Relaxed surfaces of MoB (Cmcm)

Miller indices refer to the conventional cell with roughly a = 3.2 Å, b = 8.5 Å, c = 3.1 Å. A slab's termination, or an adsorbate's site, needn't be the most stable one. Unless it was free, the lattice is the bulk crystal's, which may come from another functional.

A (100) slab (10 B and 10 Mo atoms), relaxed in RPBE:
20
Lattice="3.1028 0 0 0 8.5575 0 0 0 20.9247" pbc="T T F"
B 0.776 3.836 7.329
B 2.327 4.722 7.329
Mo 0.776 1.289 7.428
Mo 2.327 7.268 7.428
B 2.327 0.526 8.825
B 0.776 8.031 8.825
Mo 2.327 3.036 8.878
Mo 0.776 5.522 8.878
Mo 0.776 1.216 10.462
B 0.776 3.773 10.462
B 2.327 4.784 10.462
Mo 2.327 7.342 10.462
Mo 2.327 3.036 12.047
Mo 0.776 5.522 12.047
B 2.327 0.526 12.1
B 0.776 8.031 12.1
Mo 0.776 1.289 13.496
Mo 2.327 7.268 13.496
B 0.776 3.836 13.596
B 2.327 4.722 13.596

A (100) slab with CO added as an adsorbate (20 B, 1 C, 20 Mo and 1 O atoms), relaxed in RPBE with the first 24 atoms held:
42
Lattice="6.2055 0 0 0 8.5575 0 0 0 20.9247" pbc="T T F"
B 0.776 3.836 6.079
B 3.878 3.836 6.079
B 2.327 4.722 6.079
B 5.43 4.722 6.079
Mo 0.776 1.289 6.178
Mo 3.878 1.289 6.178
Mo 2.327 7.268 6.178
Mo 5.43 7.268 6.178
B 2.327 0.526 7.575
B 5.43 0.526 7.575
Mo 2.327 3.036 7.628
Mo 5.43 3.036 7.628
Mo 0.776 5.522 7.628
Mo 3.878 5.522 7.628
B 0.776 8.031 7.575
B 3.878 8.031 7.575
Mo 0.776 1.216 9.212
Mo 3.878 1.216 9.212
B 0.776 3.773 9.212
B 3.878 3.773 9.212
B 2.327 4.784 9.212
B 5.43 4.784 9.212
Mo 2.327 7.342 9.212
Mo 5.43 7.342 9.212
B 5.419 0.534 10.818
Mo 2.336 3.017 10.81
Mo 5.418 3.043 10.79
Mo 0.78 5.522 10.813
Mo 3.86 5.529 10.784
B 2.331 0.544 10.859
B 3.875 8.042 10.863
B 0.773 8.055 10.852
Mo 2.318 7.298 12.246
Mo 0.676 1.284 12.345
Mo 3.921 1.265 12.323
B 0.768 3.819 12.338
B 3.878 3.873 12.342
B 2.325 4.707 12.343
B 5.421 4.738 12.33
Mo 5.447 7.268 12.253
C 5.607 1.025 13.855
O 4.605 1.001 14.567

A (100) slab with CO added as an adsorbate (20 B, 1 C, 20 Mo and 1 O atoms), relaxed in RPBE with the first 24 atoms held:
42
Lattice="6.2055 0 0 0 8.5575 0 0 0 20.9247" pbc="T T F"
B 0.776 3.836 6.079
B 3.878 3.836 6.079
B 2.327 4.722 6.079
B 5.43 4.722 6.079
Mo 0.776 1.289 6.178
Mo 3.878 1.289 6.178
Mo 2.327 7.268 6.178
Mo 5.43 7.268 6.178
B 2.327 0.526 7.575
B 5.43 0.526 7.575
Mo 2.327 3.036 7.628
Mo 5.43 3.036 7.628
Mo 0.776 5.522 7.628
Mo 3.878 5.522 7.628
B 0.776 8.031 7.575
B 3.878 8.031 7.575
Mo 0.776 1.216 9.212
Mo 3.878 1.216 9.212
B 0.776 3.773 9.212
B 3.878 3.773 9.212
B 2.327 4.784 9.212
B 5.43 4.784 9.212
Mo 2.327 7.342 9.212
Mo 5.43 7.342 9.212
B 5.426 0.525 10.835
Mo 2.333 3.029 10.801
Mo 5.421 3.036 10.794
Mo 0.768 5.525 10.803
Mo 3.864 5.523 10.803
B 0.774 8.037 10.836
B 2.321 0.538 10.865
B 3.889 8.02 10.87
Mo 2.329 7.275 12.246
Mo 0.72 1.229 12.349
Mo 3.885 1.306 12.252
B 0.771 3.835 12.327
B 3.873 3.838 12.341
B 2.32 4.718 12.341
B 5.423 4.718 12.328
Mo 5.466 7.291 12.308
C 0.063 0.136 13.884
O 5.779 7.83 14.608
